Relaxed structures from a DFT study of La in place of Hf paired with a vacancy of O at the head-to-tail 90° domain wall on (011) in polar orthorhombic (Pca21) HfO2

They can include metastable forms and reference structures, such as a clean host or a free molecule. Learned potentials proposed many of the starting structures, and made any amorphous part.

The defect with the wall at one place (Hf87LaO175, charge +1), relaxed in r2SCAN+rVV10:
263
Lattice="7.1141 5.2312 0 0 10.4624 0 3.5564 -0.0795 39.3342" pbc="T T T"
O 1.452 3.368 0.299
O 1.452 8.6 0.297
O 4.878 3.73 0.775
O 1.606 6.06 0.826
O 4.877 8.961 0.774
O 1.607 11.29 0.825
Hf 6.694 7.953 0.88
Hf 6.694 13.184 0.879
Hf 3.176 2.467 0.975
O 5.051 6.369 1.02
Hf 3.176 7.699 0.976
O 5.051 11.6 1.02
O 6.793 9.687 2.13
O 6.793 14.918 2.13
O 2.957 4.055 2.502
O 2.957 9.286 2.503
Hf 4.843 5.035 2.631
O 7.171 7.099 2.626
Hf 4.843 10.267 2.631
O 7.171 12.33 2.626
Hf 1.337 5.397 2.785
O 3.199 6.65 2.779
Hf 1.337 10.628 2.784
O 3.199 11.881 2.778
O 4.962 8.534 3.864
O 4.962 13.765 3.865
O 1.151 3.805 4.341
O 1.151 9.037 4.341
Hf 3.004 2.772 4.414
O 5.442 5.916 4.353
Hf 3.004 8.003 4.414
O 5.442 11.147 4.353
O 1.427 1.208 4.625
O 1.427 6.439 4.626
Hf 6.657 7.671 4.565
Hf 6.657 12.902 4.565
O 3.18 4.516 5.621
O 3.18 9.748 5.621
O 3.675 7.141 6.116
O 6.459 9.236 6.122
O 3.675 12.372 6.116
O 6.459 14.467 6.122
Hf 1.203 5.047 6.195
Hf 1.203 10.278 6.195
Hf 4.868 5.384 6.32
Hf 4.868 10.615 6.32
O 6.737 6.609 6.404
O 6.737 11.84 6.404
O 1.385 3.301 7.407
O 1.385 8.532 7.407
O 4.669 3.817 7.891
O 1.894 5.907 7.892
O 4.669 9.048 7.891
O 1.894 11.138 7.892
Hf 6.517 7.997 7.973
Hf 6.517 13.228 7.973
Hf 3.079 2.439 8.095
Hf 3.079 7.67 8.095
O 4.942 6.439 8.177
O 4.942 11.67 8.177
O 6.705 4.491 9.226
O 6.705 9.723 9.226
O 2.891 4.001 9.67
Hf 4.72 5.056 9.743
O 7.21 7.119 9.664
O 2.891 9.232 9.67
Hf 4.721 10.287 9.744
O 7.21 12.351 9.664
Hf 1.3 5.367 9.87
O 3.135 6.62 9.947
Hf 1.3 10.598 9.87
O 3.135 11.851 9.947
O 4.893 3.334 11.01
O 4.893 8.565 11.01
O 5.333 5.963 11.436
O 5.333 11.194 11.435
Hf 2.958 2.718 11.548
O 1.176 3.78 11.45
Hf 2.958 7.95 11.548
O 1.177 9.012 11.451
Hf 6.622 7.705 11.622
Hf 6.622 12.937 11.621
O 1.361 1.156 11.732
O 1.36 6.387 11.731
O 3.15 4.371 13.016
O 3.15 9.601 13.019
O 6.488 4.068 13.108
O 6.489 9.298 13.109
O 3.529 1.786 13.264
O 3.527 7.016 13.264
Hf 8.259 10.28 13.327
Hf 8.259 15.512 13.33
Hf 4.88 5.348 13.419
O 6.601 6.687 13.427
Hf 4.881 10.579 13.423
O 6.599 11.92 13.424
O 1.364 3.344 14.612
O 1.364 8.574 14.609
Hf 3.227 2.665 15.148
O 5.042 3.674 15.08
O 8.364 6.037 15.102
Hf 3.23 7.903 15.144
O 5.041 8.91 15.08
O 8.347 11.263 15.102
Hf 6.748 7.674 15.227
Hf 6.752 12.898 15.228
O 4.873 6.313 15.285
O 4.875 11.541 15.288
O 3.132 4.403 16.434
O 3.132 9.631 16.445
O 6.963 4.023 16.795
O 6.959 9.258 16.798
O 2.778 1.818 16.918
Hf 5.082 4.992 16.884
O 2.76 7.056 16.908
Hf 5.077 10.231 16.904
Hf 8.588 5.361 17.047
O 6.725 6.625 17.04
Hf 8.587 10.588 17.044
O 6.721 11.858 17.045
O 4.96 3.283 18.183
O 4.959 8.503 18.172
O 4.487 5.892 18.62
O 8.769 8.988 18.631
O 4.493 11.115 18.646
O 8.76 14.229 18.643
Hf 6.917 7.961 18.681
Hf 6.916 13.191 18.68
Hf 3.266 2.396 18.841
Hf 3.252 7.645 18.825
O 8.487 6.39 18.901
O 8.486 11.618 18.898
O 6.739 4.479 19.916
O 6.735 9.699 19.906
O 3.456 3.962 20.431
O 6.261 7.105 20.411
O 3.455 9.211 20.42
O 6.249 12.326 20.399
Hf 8.699 5.013 20.48
Hf 5.043 5.359 20.53
Hf 8.708 10.22 20.459
Hf 5.056 10.575 20.593
O 3.162 1.329 20.689
O 3.169 6.575 20.67
O 8.521 8.445 21.667
O 8.534 13.71 21.665
O 5.272 3.744 22.149
O 8.01 5.85 22.245
Hf 3.394 7.963 22.226
O 5.252 9.014 22.214
O 7.963 11.03 22.169
Hf 3.356 2.695 22.261
O 4.981 6.378 22.426
Hf 6.827 7.606 22.405
Hf 6.879 12.783 22.36
O 4.946 11.622 22.461
O 3.237 4.434 23.52
O 3.2 9.618 23.639
Hf 5.28 4.868 23.82
O 2.643 6.972 23.803
O 7.079 3.855 23.911
O 7.142 9.114 23.93
O 2.695 1.843 23.997
Hf 5.234 10.243 24.042
Hf 8.608 5.348 24.222
Hf 8.607 10.546 24.181
O 6.731 11.781 24.263
O 6.646 6.453 24.362
O 5.212 8.552 25.206
O 4.963 3.455 25.323
O 8.865 9.037 25.807
O 4.524 11.142 25.779
O 8.633 14.36 25.833
La 3.309 7.758 25.922
Hf 7.019 7.98 25.906
Hf 6.909 13.198 25.888
Hf 3.302 2.398 26.003
O 8.557 6.438 26.079
O 8.443 11.58 26.061
O 6.684 4.488 27.149
O 6.77 9.682 27.134
O 6.136 7.058 27.519
O 3.55 3.973 27.566
O 6.243 12.357 27.603
Hf 8.69 5.06 27.691
O 3.437 9.337 27.715
Hf 8.766 10.251 27.669
Hf 5.079 10.602 27.809
O 3.21 1.4 27.856
O 3.282 6.452 27.918
Hf 5.086 5.284 28.058
O 8.552 8.474 28.839
O 8.539 13.702 28.839
O 7.991 5.88 29.384
O 5.27 9.008 29.375
O 8.041 11.097 29.372
Hf 3.403 2.716 29.476
O 5.278 3.765 29.459
Hf 3.396 7.98 29.462
Hf 6.849 7.66 29.61
Hf 6.874 12.836 29.603
O 4.992 11.628 29.664
O 5.024 6.428 29.762
O 3.228 4.501 30.636
O 3.212 9.714 30.667
O 7.068 9.184 31.145
O 7.077 3.95 31.168
O 9.819 7.104 31.154
O 9.809 12.348 31.152
Hf 5.217 5.004 31.319
Hf 5.197 10.237 31.25
Hf 8.637 5.347 31.395
Hf 8.651 10.581 31.373
O 6.803 6.575 31.47
O 6.782 11.79 31.451
O 5.011 3.25 32.449
O 5.015 8.486 32.434
O 8.848 9.02 32.923
O 4.494 11.101 32.931
O 8.842 14.251 32.941
O 4.486 5.876 32.954
Hf 6.998 7.965 33.038
Hf 7.001 13.182 33.035
Hf 3.312 2.401 33.167
O 8.581 6.409 33.236
Hf 3.313 7.646 33.159
O 8.576 11.639 33.225
O 6.792 4.467 34.243
O 6.8 9.7 34.251
O 3.502 3.965 34.708
O 6.292 7.084 34.709
O 3.502 9.198 34.707
O 6.291 12.315 34.71
Hf 8.781 5.021 34.812
Hf 8.785 10.256 34.807
Hf 5.089 5.332 34.949
Hf 5.09 10.562 34.935
O 3.264 1.349 35.002
O 3.26 6.585 35.001
O 8.606 8.52 36.029
O 8.604 13.752 36.032
O 5.206 3.744 36.487
O 8.166 5.932 36.484
O 5.205 8.975 36.484
O 8.169 11.162 36.483
Hf 3.422 2.684 36.616
Hf 3.422 7.916 36.615
Hf 6.877 7.675 36.686
Hf 6.876 12.903 36.687
O 5.03 6.358 36.79
O 5.031 11.587 36.785
O 10.339 9.578 38.039
O 10.338 14.81 38.038
O 7.009 4.053 38.12
O 7.009 9.285 38.118
O 9.965 6.983 38.321
O 9.964 12.214 38.321
Hf 5.234 5.01 38.393
Hf 5.234 10.242 38.389
Hf 8.608 5.318 38.497
O 6.906 6.665 38.481
Hf 8.609 10.55 38.495
O 6.906 11.895 38.481

The defect with the wall at one place (Hf87LaO175, charge +1), relaxed in r2SCAN+rVV10:
263
Lattice="7.1141 5.2312 0 0 10.4624 0 3.5564 -0.0795 39.3342" pbc="T T T"
O 1.432 3.375 0.281
O 1.433 8.606 0.283
O 4.869 3.706 0.748
O 1.547 6.069 0.773
Hf 6.68 7.938 0.813
O 4.869 8.944 0.751
O 1.567 11.294 0.772
Hf 6.684 13.159 0.816
Hf 3.158 2.467 0.899
Hf 3.163 7.708 0.898
O 5.035 6.347 0.956
O 5.036 11.575 0.957
O 6.778 9.665 2.118
O 6.777 14.895 2.104
O 2.95 4.056 2.463
Hf 4.828 5.023 2.548
O 2.952 9.295 2.467
O 7.154 7.09 2.573
Hf 4.834 10.268 2.573
O 7.132 12.312 2.586
Hf 1.325 5.392 2.717
O 3.183 6.661 2.711
Hf 1.322 10.622 2.714
O 3.193 11.892 2.714
O 4.946 8.546 3.848
O 4.949 13.782 3.862
O 1.157 3.793 4.304
O 5.431 5.928 4.273
Hf 2.988 8.003 4.346
O 1.147 9.029 4.3
O 5.413 11.15 4.316
Hf 2.998 2.753 4.357
Hf 6.658 7.686 4.49
Hf 6.649 12.897 4.505
O 1.432 1.188 4.564
O 1.421 6.422 4.571
O 3.168 4.498 5.597
O 3.172 9.729 5.621
Hf 1.199 5.036 6.142
O 3.658 7.132 6.055
O 6.467 9.23 6.09
Hf 1.199 10.276 6.142
O 3.648 12.34 6.083
O 6.47 14.467 6.085
Hf 4.877 5.384 6.174
O 6.748 6.627 6.32
Hf 4.873 10.596 6.265
O 6.735 11.835 6.347
O 1.409 8.509 7.345
O 1.38 3.289 7.38
O 4.658 3.768 7.817
O 1.865 5.925 7.851
Hf 6.537 7.963 7.936
O 4.716 9.011 7.872
O 1.811 11.159 7.882
Hf 6.58 13.201 7.921
Hf 3.05 2.363 8.043
O 4.97 6.405 8.039
Hf 3.111 7.652 8.027
O 4.95 11.633 8.143
O 6.722 4.513 9.083
O 6.763 9.724 9.162
Hf 4.687 4.926 9.466
O 2.862 3.906 9.594
O 2.892 9.267 9.566
Hf 4.75 10.267 9.718
O 7.215 12.383 9.665
Hf 1.318 5.38 9.815
O 7.072 7.04 9.751
O 3.27 6.444 9.851
Hf 1.296 10.617 9.885
O 3.157 11.846 9.945
O 5.121 8.541 10.894
O 4.987 3.55 11.005
O 8.014 14.451 11.441
O 1.218 3.849 11.467
O 5.308 11.25 11.458
Hf 3.044 2.78 11.554
La 2.955 7.951 11.626
O 1.19 6.333 11.697
Hf 6.803 7.842 11.671
Hf 6.602 12.901 11.677
O 1.426 1.285 11.784
O 3.189 4.603 12.753
O 3.101 9.918 12.922
O 6.443 9.297 13.245
O 3.703 2.021 13.306
O 6.369 4.001 13.332
O 6.482 6.576 13.306
Hf 8.231 15.543 13.34
Hf 8.3 10.326 13.376
O 3.739 7.043 13.506
Hf 4.843 10.668 13.497
O 6.705 11.879 13.561
Hf 4.8 5.307 13.751
O 1.343 3.275 14.47
O 1.373 8.52 14.52
O 1.709 0.749 15.059
O 1.863 5.894 15.094
Hf 6.502 8.006 15.143
O 4.656 9.046 15.071
O 4.605 3.812 15.161
Hf 6.502 13.222 15.171
Hf 3.01 2.419 15.293
Hf 3.052 7.67 15.326
O 4.892 11.676 15.355
O 5.012 6.432 15.501
O 6.696 9.739 16.308
O 6.678 4.502 16.363
O 2.832 9.243 16.839
O 7.195 12.358 16.849
O 2.807 3.968 16.851
O 7.214 7.181 16.856
Hf 4.7 10.27 16.932
Hf 4.684 5.025 17.021
O 3.109 1.357 17.126
Hf 8.351 5.396 17.073
Hf 8.368 10.607 17.088
O 3.112 6.586 17.164
O 4.882 3.269 18.144
O 4.886 8.519 18.118
O 5.428 5.903 18.648
O 8.164 9.057 18.633
O 5.417 11.124 18.615
O 8.169 14.282 18.622
Hf 2.893 2.749 18.723
Hf 2.905 8.002 18.728
O 8.438 6.443 18.922
Hf 6.582 7.68 18.854
O 8.441 11.678 18.929
Hf 6.591 12.895 18.857
O 3.11 4.5 19.922
O 3.102 9.73 19.942
O 3.612 1.883 20.396
O 6.397 3.994 20.4
O 3.616 7.119 20.395
O 6.398 9.228 20.401
Hf 8.229 5.053 20.499
Hf 8.234 10.285 20.5
Hf 4.811 5.363 20.638
Hf 4.811 10.594 20.623
O 6.643 6.613 20.697
O 6.639 11.841 20.69
O 8.414 8.551 21.717
O 8.409 13.781 21.719
O 4.691 3.777 22.173
O 8.854 5.959 22.171
O 4.694 9.008 22.173
O 8.858 11.192 22.17
Hf 6.479 7.949 22.304
Hf 6.476 13.179 22.303
Hf 3.025 2.469 22.374
Hf 3.025 7.706 22.375
O 4.871 6.391 22.479
O 4.872 11.62 22.473
O 6.675 4.381 23.72
O 6.677 9.613 23.721
O 2.892 4.079 23.812
O 2.893 9.312 23.811
O 7.057 7.016 24.006
O 7.056 12.247 24.005
Hf 4.666 5.042 24.079
Hf 4.668 10.274 24.076
O 2.999 1.458 24.168
Hf 8.406 5.347 24.182
O 2.998 6.692 24.169
Hf 8.408 10.579 24.182
O 4.894 3.321 25.317
O 4.895 8.553 25.317
O 4.749 6.016 25.843
O 8.581 8.91 25.795
O 4.751 11.247 25.842
O 8.58 14.141 25.794
Hf 6.764 7.901 25.899
Hf 6.764 13.131 25.899
Hf 3.169 2.42 25.992
O 8.409 6.317 26.038
Hf 3.169 7.652 25.992
O 8.409 11.549 26.039
O 6.667 4.404 27.149
O 6.667 9.635 27.15
O 3.39 4.008 27.518
O 3.39 9.239 27.518
Hf 8.617 4.985 27.648
O 6.293 7.047 27.645
Hf 8.618 10.216 27.648
O 6.293 12.278 27.646
O 3.15 1.371 27.793
Hf 5.01 5.348 27.801
O 3.149 6.602 27.793
Hf 5.01 10.579 27.8
O 8.501 8.484 28.881
O 8.5 13.715 28.881
Hf 3.345 2.722 29.429
O 5.197 3.755 29.356
O 8.021 5.866 29.369
Hf 3.344 7.953 29.429
O 5.197 8.986 29.356
O 8.021 11.098 29.369
O 4.921 6.389 29.642
Hf 6.805 7.621 29.582
O 4.921 11.62 29.642
Hf 6.805 12.852 29.582
O 3.169 4.466 30.636
O 3.169 9.697 30.636
O 7.005 3.955 31.136
O 9.788 7.09 31.13
O 7.005 9.186 31.136
O 9.788 12.321 31.13
Hf 5.147 4.996 31.209
Hf 5.147 10.227 31.209
Hf 8.596 5.334 31.334
Hf 8.596 10.565 31.335
O 6.727 6.558 31.419
O 6.726 11.789 31.419
O 4.966 3.251 32.421
O 4.966 8.482 32.42
O 4.455 5.857 32.905
O 8.796 8.998 32.903
O 4.455 11.088 32.904
O 8.796 14.229 32.903
Hf 6.948 7.947 32.986
Hf 6.948 13.178 32.985
Hf 3.271 2.389 33.107
Hf 3.271 7.62 33.107
O 8.523 6.389 33.19
O 8.523 11.62 33.19
O 6.76 4.441 34.239
O 6.76 9.672 34.237
O 3.46 3.95 34.681
O 6.254 7.069 34.674
O 3.461 9.181 34.681
O 6.253 12.3 34.673
Hf 8.746 5.006 34.754
Hf 8.745 10.237 34.755
Hf 5.051 5.317 34.881
Hf 5.052 10.548 34.88
O 3.215 1.338 34.958
O 3.216 6.569 34.958
O 8.573 8.515 36.02
O 8.573 13.747 36.02
O 8.131 5.913 36.444
O 8.13 11.144 36.443
O 5.175 3.732 36.46
O 5.176 8.962 36.459
Hf 3.395 2.67 36.557
Hf 6.844 7.656 36.63
Hf 3.395 7.901 36.556
Hf 6.844 12.888 36.629
O 4.991 6.338 36.74
O 4.992 11.569 36.739
O 10.315 9.55 38.028
O 10.317 14.783 38.024
O 6.977 4.02 38.114
O 6.978 9.248 38.117
Hf 5.207 5.001 38.337
O 9.941 6.965 38.27
Hf 5.208 10.232 38.334
O 9.939 12.197 38.269
Hf 8.586 5.299 38.426
O 6.865 6.639 38.434
Hf 8.585 10.531 38.429
O 6.868 11.872 38.43

The defect with the wall at one place (Hf87LaO175, charge +1), relaxed in r2SCAN+rVV10:
263
Lattice="7.1141 5.2312 0 0 10.4624 0 3.5564 -0.0795 39.3342" pbc="T T T"
O 1.421 3.373 0.279
O 1.421 8.604 0.279
O 4.851 3.724 0.752
O 1.569 6.062 0.795
Hf 6.666 7.947 0.845
O 4.851 8.956 0.752
O 1.569 11.293 0.795
Hf 6.666 13.178 0.845
Hf 3.147 2.47 0.936
Hf 3.147 7.701 0.936
O 5.023 6.361 0.985
O 5.023 11.592 0.985
O 6.768 9.679 2.111
O 6.768 14.91 2.111
O 2.936 4.055 2.48
O 2.936 9.286 2.479
Hf 4.82 5.033 2.596
O 7.142 7.092 2.598
Hf 4.82 10.264 2.595
O 7.143 12.324 2.598
Hf 1.314 5.393 2.747
O 3.176 6.652 2.743
Hf 1.314 10.624 2.748
O 3.177 11.883 2.743
O 4.942 8.533 3.844
O 4.942 13.763 3.844
O 1.134 3.798 4.317
O 5.42 5.911 4.326
O 1.135 9.029 4.317
O 5.421 11.143 4.325
Hf 2.986 2.766 4.38
Hf 2.986 7.997 4.381
Hf 6.638 7.664 4.53
Hf 6.639 12.897 4.531
O 1.412 1.198 4.594
O 1.412 6.429 4.594
O 3.165 4.508 5.601
O 3.166 9.74 5.599
O 3.664 7.133 6.089
O 6.445 9.226 6.098
O 3.662 12.365 6.09
O 6.446 14.459 6.098
Hf 1.188 5.036 6.162
Hf 1.19 10.269 6.164
Hf 4.856 5.376 6.287
Hf 4.857 10.609 6.282
O 6.729 6.602 6.373
O 6.728 11.834 6.373
O 1.38 3.286 7.377
O 1.381 8.518 7.372
O 4.657 3.809 7.874
O 1.893 5.893 7.867
Hf 6.512 7.989 7.939
O 4.655 9.038 7.872
O 1.89 11.127 7.87
Hf 6.513 13.223 7.94
Hf 3.074 2.423 8.06
O 4.94 6.427 8.148
Hf 3.072 7.65 8.059
O 4.939 11.658 8.145
O 6.707 9.738 9.148
O 6.71 4.508 9.153
O 7.214 7.126 9.646
O 2.87 9.208 9.65
O 7.228 12.364 9.638
O 2.873 3.983 9.652
Hf 4.723 5.036 9.712
Hf 4.716 10.262 9.693
Hf 1.289 5.37 9.831
Hf 1.292 10.602 9.838
O 3.16 6.599 9.926
O 3.155 11.827 9.927
O 4.922 3.288 10.937
O 4.923 8.531 10.955
O 1.089 3.803 11.419
O 5.429 5.893 11.42
O 1.093 9.041 11.425
O 5.439 11.136 11.389
Hf 2.934 2.752 11.49
Hf 2.936 7.976 11.493
Hf 6.621 7.645 11.607
Hf 6.63 12.9 11.606
O 1.37 1.185 11.706
O 1.371 6.414 11.695
O 3.139 4.481 12.74
O 3.134 9.721 12.729
O 3.632 1.882 13.196
O 6.427 3.984 13.208
O 3.624 7.08 13.188
O 6.45 9.211 13.213
Hf 8.271 10.263 13.262
Hf 4.859 10.592 13.301
Hf 8.271 15.493 13.282
Hf 4.846 5.34 13.385
O 6.694 11.841 13.448
O 6.691 6.588 13.469
O 1.332 8.486 14.443
O 1.38 3.271 14.496
O 4.68 8.938 14.92
O 1.791 0.704 15.008
O 4.709 3.75 15.005
O 1.736 5.9 15.005
Hf 2.999 7.581 15.141
Hf 6.564 7.912 15.055
Hf 6.517 13.16 15.078
Hf 3.085 2.4 15.17
O 4.935 11.583 15.183
O 4.908 6.364 15.266
O 6.762 4.438 16.387
O 6.672 9.637 16.372
O 2.817 9.126 16.564
Hf 4.618 10.087 16.584
O 2.897 3.99 16.699
O 7.124 7.079 16.822
Hf 4.703 5.031 16.854
O 7.066 12.267 16.866
Hf 8.424 5.346 17.008
O 3.035 6.588 17.026
Hf 8.367 10.58 17.021
O 3.249 11.618 17.022
O 5.112 3.367 18.026
O 4.852 8.777 18.187
O 4.903 6.133 18.643
O 8.305 9.103 18.606
O 8.629 14.249 18.652
La 3.098 2.589 18.823
Hf 3.159 7.693 18.794
Hf 6.647 7.877 18.766
Hf 6.849 13.211 18.788
O 8.247 6.319 18.901
O 8.4 11.649 18.918
O 6.641 4.409 20.085
O 6.515 9.678 20.085
O 5.997 12.257 20.35
O 3.378 9.274 20.386
O 3.29 4.207 20.533
Hf 8.599 5.046 20.546
Hf 8.476 10.29 20.526
O 3.176 6.717 20.606
O 6.242 7.114 20.572
Hf 4.986 5.42 20.682
O 3.123 1.278 20.803
Hf 4.916 10.528 20.927
O 8.432 8.505 21.724
O 8.438 13.714 21.709
O 5.133 3.785 22.24
O 7.917 11.158 22.233
Hf 3.264 2.782 22.341
O 7.943 5.882 22.277
Hf 3.268 7.956 22.325
O 5.135 8.997 22.325
O 4.862 6.412 22.542
Hf 6.768 7.632 22.509
Hf 6.724 12.918 22.483
O 4.912 11.672 22.624
O 3.099 4.509 23.549
O 3.112 9.745 23.499
O 2.593 1.905 24.027
O 6.961 3.967 24.005
O 2.597 7.128 24.022
O 6.966 9.212 24.035
Hf 5.084 5.021 24.127
Hf 5.096 10.246 24.185
Hf 8.543 5.367 24.253
O 6.667 6.573 24.342
Hf 8.528 10.608 24.266
O 6.696 11.831 24.326
O 4.906 3.264 25.294
O 4.904 8.492 25.312
O 4.379 5.883 25.808
O 8.75 9.044 25.814
O 4.377 11.122 25.825
O 8.754 14.271 25.8
Hf 6.897 7.979 25.916
Hf 6.892 13.219 25.909
Hf 3.208 2.425 26.035
Hf 3.208 7.641 26.038
O 8.475 6.431 26.103
O 8.473 11.66 26.107
O 6.692 4.521 27.056
O 6.686 9.751 27.058
O 3.43 3.97 27.583
O 6.179 7.123 27.588
O 3.43 9.2 27.583
O 6.178 12.356 27.585
Hf 8.685 5.027 27.678
Hf 8.682 10.257 27.682
Hf 5.002 5.365 27.805
Hf 5 10.598 27.819
O 3.143 1.353 27.884
O 3.144 6.581 27.882
O 8.479 8.494 28.836
O 8.48 13.725 28.834
O 5.223 3.808 29.354
O 7.966 5.88 29.359
O 5.223 9.039 29.357
O 7.963 11.112 29.361
Hf 3.36 2.751 29.454
Hf 3.36 7.982 29.453
Hf 6.794 7.639 29.583
Hf 6.794 12.874 29.581
O 4.935 6.426 29.655
O 4.935 11.66 29.659
O 3.158 4.51 30.613
O 3.16 9.74 30.614
O 7.009 3.966 31.135
O 9.758 7.121 31.133
O 7.01 9.197 31.136
O 9.759 12.352 31.133
Hf 5.151 5.024 31.223
Hf 5.152 10.254 31.226
Hf 8.586 5.36 31.352
O 6.726 6.576 31.43
Hf 8.585 10.592 31.353
O 6.726 11.808 31.431
O 4.953 3.266 32.4
O 4.954 8.497 32.401
O 4.44 5.878 32.906
O 8.794 9.028 32.903
O 4.44 11.109 32.907
O 8.794 14.26 32.903
Hf 6.943 7.97 33
Hf 6.942 13.202 33
Hf 3.263 2.412 33.126
Hf 3.263 7.643 33.126
O 8.518 6.417 33.204
O 8.518 11.649 33.204
O 6.749 4.47 34.227
O 6.749 9.701 34.227
O 3.456 3.968 34.681
O 6.239 7.093 34.678
O 3.456 9.2 34.681
O 6.238 12.324 34.678
Hf 8.738 5.027 34.773
Hf 8.738 10.258 34.773
Hf 5.042 5.338 34.901
Hf 5.042 10.569 34.902
O 3.213 1.355 34.971
O 3.213 6.586 34.97
O 8.563 8.528 36.01
O 8.563 13.759 36.01
O 5.165 3.748 36.461
O 8.124 5.934 36.453
O 5.165 8.98 36.461
O 8.124 11.165 36.453
Hf 3.383 2.687 36.579
Hf 3.383 7.918 36.579
Hf 6.835 7.675 36.651
Hf 6.835 12.906 36.651
O 4.987 6.358 36.756
O 4.987 11.589 36.756
O 10.304 9.575 38.019
O 10.304 14.806 38.019
O 6.971 4.047 38.102
O 6.971 9.279 38.102
O 9.929 6.983 38.289
O 9.929 12.214 38.289
Hf 5.198 5.012 38.356
O 6.866 6.662 38.449
Hf 5.198 10.244 38.356
O 6.866 11.894 38.449
Hf 8.574 5.318 38.457
Hf 8.574 10.549 38.456
